Relaxed structures: amorphous Zr59Ta34Al7 oxide

A learned potential made each cell by melting and quenching, and DFT then relaxed it at 0 K.

A cell of the glass, with its volume free (Al3O70Ta11Zr19), relaxed in r2SCAN+rVV10:
103
Lattice="11.0996 0 0 0 11.0996 0 0 0 11.0996" pbc="T T T"
O 7.793 6.51 0.14
O 10.321 5.356 0.211
O 10.561 8.418 0.78
Zr 6.519 10.824 0.919
Zr 2.97 1.296 1.016
O 10.294 2.583 1.03
Ta 10.194 0.725 1.203
O 3.905 10.553 1.236
Zr 6.572 5.212 1.348
O 8.225 0.972 1.356
O 2.093 7.031 1.404
O 5.888 8.677 1.371
Zr 3.602 8.627 1.504
O 6.147 3.364 1.558
Ta 2.836 4.771 1.687
O 1.092 0.847 1.767
O 3.559 3.072 1.799
O 1.131 4.109 1.827
Ta 10.313 4.36 1.755
O 8.396 4.216 2.049
O 4.587 5.773 2.024
Ta 0.557 7.842 2.128
O 1.8 9.361 2.395
O 5.752 0.976 2.46
O 10.8 6.185 2.68
O 7.446 10.158 2.815
O 10.309 10.592 2.769
Zr 7.327 2.454 2.885
O 7.118 6.486 2.895
O 4.29 8.022 3.327
Zr 6.453 8.533 3.427
O 2.976 1.012 3.598
O 2.566 5.504 3.664
Zr 1.1 10.964 3.679
O 10.509 3.953 3.828
Ta 4.329 6.212 4.019
Ta 4.813 0.74 4.097
O 8.691 1.312 4.151
O 0.604 7.915 4.224
O 5.604 4.868 4.304
Zr 8.847 10.229 4.31
O 8.243 8.308 4.353
O 6.004 2.17 4.589
O 7.871 3.915 4.578
O 5.338 10.136 4.553
O 0.573 1.556 4.72
Zr 0.229 5.685 4.671
Ta 7.707 5.856 4.707
O 6.041 7.204 5.039
O 9.475 6.152 5.185
Zr 9.859 2.575 5.266
O 2.228 10.072 5.286
O 10.738 10.107 5.316
Zr 2.285 2.216 5.699
O 3.722 3.678 5.832
O 1.207 4.098 5.837
O 3.77 6.562 5.838
O 4.093 1.05 5.952
Ta 1.038 8.702 6.042
Zr 5.898 3.673 6.08
O 8.248 10.204 6.305
O 1.111 6.714 6.382
O 7.023 5.522 6.491
O 9.555 3.816 6.759
Zr 2.607 5.187 6.848
Zr 4.015 10.354 6.92
O 9.84 1.288 6.997
Zr 5.524 6.86 7.047
O 5.377 8.927 6.966
Al 9.874 10.615 7.081
O 2.644 8.674 7.204
O 6.936 2.772 7.446
O 1.926 1.625 7.487
O 4.889 4.909 7.612
O 0.083 9.365 7.592
O 5.871 0.124 7.943
Zr 7.169 9.695 8.052
Ta 9.297 2.931 8.433
O 3.627 6.684 8.525
O 2.464 4.123 8.573
O 6.712 7.65 8.584
O 9.081 10.088 8.639
O 3.587 10.234 8.899
Al 1.63 2.541 8.972
Zr 6.287 1.721 9.145
O 11.011 2.836 9.118
Ta 2.996 8.473 9.148
O 8.663 4.477 9.308
O 9.613 7.361 9.36
O 8.214 1.681 9.48
Ta 4.19 4.841 9.522
O 4.947 3.195 9.622
Zr 10.465 9.021 9.772
O 1.385 8.565 9.957
Al 9.126 5.916 10.175
O 6.982 9.688 10.25
O 2.34 1.808 10.393
O 5.515 5.751 10.589
Zr 6.347 7.764 10.578
O 4.198 8.149 10.642
O 10.443 10.92 10.769
O 5.58 0.958 10.871
O 2.921 5.03 10.935

A cell of the glass, with its volume free (AlO67Ta11Zr19), relaxed in r2SCAN+rVV10:
98
Lattice="10.6506 0 0 0 10.6506 0 0 0 10.6506" pbc="T T T"
Zr 0.947 0.066 0.107
O 10.126 9.203 0.248
Zr 2.853 3.298 0.407
Zr 6.595 3.503 0.546
O 1.741 7.653 0.528
O 8.673 3.754 0.595
O 8.772 6.701 0.658
Zr 3.261 6.515 0.763
Zr 4.922 0.922 0.938
O 9.663 0.991 0.921
O 0.936 2.4 0.928
Zr 8.405 10.098 1.081
O 4.712 4.96 1.483
O 2.108 4.869 1.619
Ta 8.955 5.328 1.893
O 7.064 4.914 2.048
O 6.376 10.208 1.952
O 1.332 0.097 2.109
O 3.53 2.21 2.068
O 6.081 2.308 2.16
O 3.889 10.114 2.218
O 0.074 6.485 2.254
O 4.185 7.361 2.462
O 6.595 7.581 2.547
O 10.197 3.967 2.637
Zr 0.075 1.839 2.834
Ta 5.596 5.937 2.897
O 8.987 9.358 2.859
Ta 5.36 8.962 3.021
Ta 1.129 5.031 3.353
O 8.915 1.46 3.599
Zr 4.721 2.632 3.64
O 8.544 6.163 3.608
Ta 2.411 10.229 3.644
Zr 10.152 7.941 3.661
O 2.821 5.628 3.971
O 1.306 8.731 4.029
O 1.363 3.223 4.072
O 5.45 4.519 4.179
O 1.007 0.749 4.43
O 3.426 1.063 4.533
O 3.959 9.183 4.538
O 6.433 9.486 4.628
Zr 7.81 0.448 4.833
O 0.187 5.965 4.757
O 5.371 6.849 4.871
O 6.037 1.751 5.008
Al 9.033 5.882 5.307
O 3.773 3.34 5.374
O 9.007 4.129 5.494
O 9.208 7.717 5.468
Zr 2.101 2.119 5.719
Zr 3.778 5.475 5.663
O 9.328 10.19 5.84
Zr 5.197 8.446 6.078
O 0.012 1.972 6.486
O 3.329 7.313 6.477
O 7.996 1.418 6.679
Zr 5.337 2.643 6.734
O 2.118 4.705 6.829
O 7.959 6.244 6.839
O 1.938 0.069 6.943
Ta 9.043 3.081 6.991
O 0.227 8.848 7.122
Ta 8.817 8.412 7.23
Ta 10.634 0.184 7.277
O 7.128 3.69 7.29
O 4.939 4.69 7.257
O 6.943 9.157 7.342
O 3.4 2.12 7.412
Zr 2.114 8.437 7.645
O 4.22 9.305 7.795
Ta 6.561 5.459 7.946
O 5.641 7.159 7.906
O 5.602 1.088 7.986
O 10.27 4.11 8.057
O 9.116 10.122 8.336
Zr 3.469 0.512 8.621
Ta 1.502 4.927 8.583
O 1.278 6.888 8.608
Zr 7.445 0.668 8.739
O 9.291 7.456 8.711
O 8.655 2.311 8.908
O 0.307 1.043 9.03
O 1.659 3.169 9.331
Ta 5.644 8.663 9.263
O 2.044 9.627 9.298
O 6.704 5.037 9.713
O 3.048 5.179 9.789
O 7.27 9.331 10.007
O 4.862 10.262 9.978
Zr 10.232 3.013 10.089
O 0.16 5.11 10.24
O 4.815 2.738 10.418
Zr 10.54 7.19 10.399
O 4.836 7.544 10.435
O 2.901 1.083 10.489
O 6.984 1.28 10.64

A cell of the glass, with its volume free (Al3O70Ta11Zr19), relaxed in r2SCAN+rVV10:
103
Lattice="11.1837 0 0 0 11.1837 0 0 0 11.1837" pbc="T T T"
Al 8.939 8.994 0.098
O 5.336 0.547 0.178
Zr 3.684 8.228 0.322
O 5.132 3.088 0.49
Zr 7.527 0.392 0.701
O 0.626 2.196 0.665
O 5.249 9.339 0.889
O 7.257 4.799 1.097
O 10.431 8.433 1.168
O 3.186 4.729 1.291
O 2.788 10.055 1.289
O 1.725 7.555 1.437
O 8.855 1.66 1.467
O 8.385 9.925 1.639
Ta 4.504 10.853 1.715
Ta 10.635 1.781 2.021
O 4.204 7.202 1.969
Ta 4.152 3.255 2.098
O 11.171 0.079 2.384
O 6.278 0.422 2.42
O 3.563 1.443 2.448
Zr 0.912 9.511 2.36
Ta 2.428 6.024 2.479
Zr 7.446 5.048 3.027
O 0.87 5.283 3.026
O 8.654 6.575 3.003
Zr 8.883 8.498 3.054
O 5.516 3.79 3.22
O 11.17 2.834 3.415
O 4.479 10.064 3.533
O 8.488 3.472 3.634
O 6.774 8.911 3.621
O 3.01 4.068 3.688
O 10.793 8.888 3.731
Zr 4.98 7.981 3.804
O 5.973 6.161 4.022
O 1.934 10.028 3.963
Al 1.229 3.819 4.18
O 3.205 6.625 4.154
Zr 6.538 10.883 4.323
O 8.162 0.873 4.484
Zr 2.897 0.406 4.684
Zr 4.494 5.021 4.905
O 8.768 8.989 5.048
O 1.811 2.121 5.098
O 4.903 0.726 5.167
Ta 8.366 2.578 5.291
O 0.897 4.749 5.62
O 11.175 0.153 5.823
O 0.355 7.525 5.844
Zr 10.672 9.39 5.824
O 7.401 4.225 5.864
O 5.09 7.898 5.858
O 4.601 3.393 5.985
O 9.985 2.737 6.159
O 6.505 10.241 6.308
O 3.283 5.585 6.54
O 2.867 10.927 6.572
O 7.147 1.83 6.716
Zr 0.54 1.85 6.7
Ta 1.364 6.236 6.659
Zr 7.589 8.562 6.716
O 8.341 6.598 6.91
Zr 4.94 0.074 7.165
O 5.509 5.505 7.303
O 9.124 9.525 7.43
Ta 7.361 5.184 7.521
O 2.486 7.805 7.532
O 2.034 3.374 7.651
Ta 3.923 3.793 7.694
Zr 4.446 7.406 7.722
O 0.408 9.386 7.759
O 4.003 1.795 7.934
O 4.285 9.552 8.171
O 0.867 0.581 8.335
O 9.351 0.966 8.322
O 0.575 5.7 8.28
O 6.492 8.042 8.322
Zr 2.254 9.837 8.376
Ta 7.689 1.697 8.519
O 8.035 3.635 8.56
O 6.098 0.615 8.833
Zr 10.208 10.391 8.98
O 5.314 3.468 9.129
O 3.196 5.137 9.065
O 0.248 2.872 9.337
Ta 1.481 4.396 9.479
O 7.049 5.715 9.493
O 2.869 0.259 9.897
O 10.095 8.47 9.895
Zr 4.445 1.717 9.985
O 4.761 7.346 10.047
Al 6.568 7.381 9.966
Ta 1.202 1.342 10.137
O 1.991 8.528 10.159
O 2.651 2.802 10.311
O 8.54 10.543 10.378
O 7.477 2.08 10.487
Zr 6.791 4.001 10.582
O 0.177 11.003 10.65
Zr 0.385 7.507 10.842
O 0.8 5.519 10.861
O 7.643 7.872 11.17

A cell of the glass, with its volume free (Al2O66Ta10Zr19), relaxed in r2SCAN+rVV10:
97
Lattice="10.7471 0 0 0 10.7471 0 0 0 10.7471" pbc="T T T"
O 6.002 9.4 0.081
Zr 9.877 4.946 0.217
O 5.355 6.427 0.172
Zr 3.327 5.926 0.309
Ta 2.068 9.281 0.733
O 0.398 3.282 0.757
O 3.544 8.009 0.9
O 8.107 5.747 0.963
O 5.228 1.174 1.108
Ta 10.572 1.471 1.148
Zr 6.316 4.792 1.13
Zr 7.439 0.066 1.178
O 8.741 1.613 1.39
Ta 5.513 8.085 1.424
O 0.39 10.302 1.356
O 3.048 10.609 1.499
O 10.279 6.274 1.825
O 4.394 4.694 1.864
O 2.192 5.903 2.096
O 7.359 8.911 2.147
O 6.278 6.627 2.472
O 1.556 8.525 2.593
Zr 8.344 7.032 2.679
O 6.457 3.551 2.797
O 4.814 9.081 2.85
Zr 4.378 0.36 2.942
O 0.715 1.502 2.876
Ta 0.871 6.783 3.008
O 9.133 10.503 3.1
O 6.613 0.607 3.191
O 3.493 2.15 3.319
Zr 0.307 10.057 3.572
O 9.298 3.121 3.737
Zr 4.419 3.956 3.711
O 10.028 8.054 3.69
O 8.563 5.614 3.933
Zr 7.435 2.415 4.149
O 2.439 10.661 4.167
Zr 7.709 9.842 4.299
Zr 1.768 2.042 4.597
O 0.371 5.882 4.621
O 7.19 7.938 4.606
O 2.666 4.008 4.806
O 5.328 5.365 4.871
Ta 9.586 4.434 5.051
O 4.756 10.679 5.052
O 0.132 0.738 5.207
O 5.516 2.689 5.218
O 1.491 8.545 5.242
Al 5.859 7.009 5.279
O 7.939 0.831 5.497
O 4.395 7.946 5.54
Ta 3.253 9.41 5.534
O 0.367 3.409 5.745
O 9.401 9.435 5.682
O 7.922 3.766 5.765
Zr 10.575 7.654 5.961
O 2.745 1.885 6.505
O 9.268 6.091 6.497
Ta 9.57 0.481 6.645
Zr 5.911 4.32 6.666
Zr 4.898 1.102 6.769
Zr 2.149 4.196 6.83
O 6.565 6.362 6.794
O 1.254 5.995 7.097
O 3.185 10.216 7.177
O 4.064 4.387 7.315
O 6.003 10.341 7.488
O 0.42 0.18 7.702
O 6.205 2.462 7.665
O 8.957 2.002 7.769
O 10.701 8.26 7.892
Ta 8.112 6.224 8.023
O 8.805 10.137 8.088
O 7.302 4.568 8.397
Zr 2.048 1.031 8.534
O 1.503 3.091 8.525
O 4.215 1.311 8.832
O 7.552 7.75 8.882
Ta 7.65 2.585 9.003
Zr 1.038 6.811 8.953
Zr 7.04 9.701 9.01
O 9.675 5.91 9.202
O 2.931 6.877 9.336
Zr 10.396 9.781 9.495
O 1.942 10.053 9.721
O 7.136 0.97 9.876
O 10.738 1.037 10.036
Al 1.735 3.488 10.254
O 8.717 3.474 10.277
O 3.479 3.987 10.335
O 1.186 5.24 10.339
O 5.978 3.366 10.38
Ta 4.413 2.194 10.474
O 0.549 8.145 10.532
O 2.479 1.843 10.601
O 8.696 9.808 10.644

A cell of the glass, with its volume free (Al2O71Ta12Zr19), relaxed in r2SCAN+rVV10:
104
Lattice="10.8313 0 0 0 10.8313 0 0 0 10.8313" pbc="T T T"
O 10.213 4.403 0.004
O 4.176 5.143 0.075
Ta 3.131 6.943 0.133
Ta 1.401 9.633 0.149
O 3.103 8.823 0.709
O 8.67 2.181 0.83
O 8.922 7.185 0.789
O 5.033 0.69 0.853
O 10.574 9.443 1.039
Ta 7.048 1.304 1.057
Zr 2.897 1.477 1.107
Zr 1.095 4.349 1.101
Zr 5.827 5.514 1.324
O 7.465 10.348 1.472
O 1.893 6.247 1.561
O 4.534 7.239 1.611
Zr 5.286 9.255 1.601
O 1.102 2.412 1.796
Zr 8.926 8.761 1.936
O 1.876 10.683 1.863
O 6.564 2.487 2.433
O 7.548 5.277 2.427
O 3.901 2.494 2.463
O 10.462 4.394 2.77
O 4.522 5.191 2.902
O 6.799 8.393 2.873
O 4.082 9.922 3.032
O 2.192 4.371 3.167
O 9.513 7.165 3.329
O 1.332 8.365 3.289
Zr 2.778 6.383 3.438
Ta 9.026 5.24 3.603
Zr 0.706 2.598 3.801
Ta 2.358 9.907 3.837
O 9.977 1.413 3.857
O 8.882 9.537 3.948
Ta 4.035 3.555 3.966
Al 7.02 2.758 4.091
O 1.854 0.902 4.258
O 8.451 3.641 4.574
O 5.85 3.955 4.66
O 7.205 1.153 4.759
O 1.23 6.216 4.831
O 3.24 8.001 4.819
Ta 7.263 8.487 4.778
Zr 10.73 7.73 4.915
O 6.805 6.665 5.037
O 4.621 1.869 5.054
O 2.477 3.124 5.118
Zr 9.093 0.371 5.226
O 5.534 9.187 5.238
O 3.73 5.236 5.336
O 9.549 5.674 5.448
O 0.738 9.618 5.405
O 0.174 3.491 5.618
O 3.456 10.402 5.637
O 8.848 7.981 5.907
Zr 5.718 0.376 6.086
Zr 1.743 4.757 6.234
Zr 5.699 5.394 6.181
O 7.512 10.041 6.226
Zr 2.868 1.524 6.275
Ta 3.971 8.583 6.465
Zr 9.281 3.944 6.66
O 9.12 1.807 6.766
O 7.18 4.235 6.944
O 5.143 7.215 7.072
O 1.21 0.917 7.188
O 0.202 7.934 7.271
O 9.736 10.26 7.263
O 2.314 6.408 7.392
Ta 0.903 9.95 7.431
O 4.279 1.138 7.595
O 6.775 1.458 7.585
O 2.605 3.466 7.73
O 0.137 4.985 7.708
O 2.586 9.088 7.681
O 5.192 9.687 7.833
Zr 8.993 8.252 7.871
O 5.007 4.65 8.204
Ta 8.405 0.602 8.31
O 7.534 6.878 8.426
Ta 0.888 6.501 8.616
Zr 6.546 3.359 8.77
O 8.651 3.763 8.86
O 7.916 9.632 8.947
Zr 5.894 7.99 9.037
O 9.886 6.92 9.194
Ta 3.475 4.012 9.342
O 0.535 10.008 9.308
O 9.647 1.375 9.416
O 4.08 7.3 9.405
Zr 4.788 0.362 9.464
O 4.678 2.575 9.695
O 6.908 1.315 9.9
O 1.954 5.398 9.898
O 1.446 7.787 10.139
O 2.827 0.237 10.212
Zr 8.36 5.941 10.233
Al 9.421 2.921 10.268
O 5.486 9.459 10.388
O 6.875 4.385 10.577
O 2.361 3.087 10.701
O 6.529 6.933 10.8

A cell of the glass, with its volume free (Al3O70Ta11Zr19), relaxed in r2SCAN+rVV10:
103
Lattice="11.1023 0 0 0 11.1023 0 0 0 11.1023" pbc="T T T"
Zr 9.468 4.164 0.055
O 5.321 1.738 0.209
O 10.492 5.878 0.167
O 3.932 7.291 0.25
O 10.772 1.071 0.363
Ta 0.196 10.137 0.505
O 7.916 1.436 0.632
O 0.716 8.338 0.724
O 1.761 5.847 0.849
Zr 4.871 9.141 1.025
O 6.452 7.855 1.098
O 3.193 3.1 1.254
O 8.709 7.268 1.376
Al 9.494 1.543 1.484
O 7.008 10.264 1.481
Ta 6.18 0.946 1.628
O 9.572 3.289 1.885
Zr 10.723 7.117 1.864
Ta 2.93 6.811 1.999
O 3.231 8.772 2.195
O 4.648 10.996 2.175
O 0.874 10.597 2.335
Ta 7.769 8.699 2.484
O 4.664 6.33 2.575
O 9.821 9.03 2.564
O 9.553 0.563 2.861
O 6.571 2.088 3.024
Ta 2.725 3.123 3.063
O 0.847 3.126 3.189
O 10.714 5.571 3.218
O 1.376 7.313 3.212
O 2.526 5.188 3.27
O 5.845 8.785 3.31
Zr 2.851 10.485 3.397
O 2.835 1.333 3.549
Al 10.312 3.838 3.527
Ta 10.632 10.439 3.834
O 7.844 7.248 3.88
Zr 5.75 6.841 4.159
O 7.934 9.8 4.201
O 4.303 3.418 4.308
O 8.798 3.569 4.536
Ta 1.208 5.733 4.62
O 1.341 10.121 4.742
Zr 6.786 2.966 4.866
O 6.243 4.975 4.947
O 4.017 10.001 4.898
O 10.381 8.93 5.106
Zr 5.92 10.128 5.104
O 10.416 0.56 5.302
O 11.068 4.369 5.277
O 4.161 6.49 5.296
O 6.17 1.007 5.52
Zr 8.556 8.256 5.609
O 2.407 4.577 5.757
Ta 4.278 4.694 5.86
O 1.396 7.104 5.895
O 6.251 8.201 5.923
O 9.607 6.427 6.101
Zr 1.017 8.967 6.43
Zr 9.555 3.975 6.529
O 8.066 2.395 6.6
O 5.64 3.28 6.76
O 8.512 10.094 6.801
Zr 9.4 0.839 6.93
O 5.673 10.287 7.354
Zr 6.072 1.297 7.615
O 10.578 2.549 7.554
O 7.962 7.782 7.574
O 2.194 10.066 7.577
O 4.572 5.292 7.702
O 10.55 8.438 7.755
O 8.329 5.046 7.868
Ta 9.653 6.679 7.998
Ta 6.029 8.472 7.964
O 4.266 8.067 8.311
O 10.938 5.415 8.505
O 10.37 0.106 8.562
Zr 6.379 4.58 8.591
O 4.384 1.357 8.676
O 7.747 0.441 8.765
Zr 8.962 9.59 8.907
O 6.65 2.674 9.137
Zr 3.077 10.891 9.137
O 6.151 6.658 9.167
O 1.939 6.928 9.329
Zr 0.14 1.792 9.531
Zr 3.902 6.348 9.48
O 6.996 9.03 9.568
O 2.18 1.721 9.682
O 2.647 4.522 9.72
O 9.2 7.521 9.703
O 9.254 2.619 9.872
Al 7.8 1.689 9.995
O 5.023 4.517 10.146
Ta 1.06 5.483 10.148
O 1.387 10.5 10.278
Zr 3.824 2.873 10.408
O 0.291 3.654 10.44
O 4.286 10.069 10.499
O 7.751 5.047 10.58
Zr 7.524 7.06 10.709
O 9.606 9.866 10.822
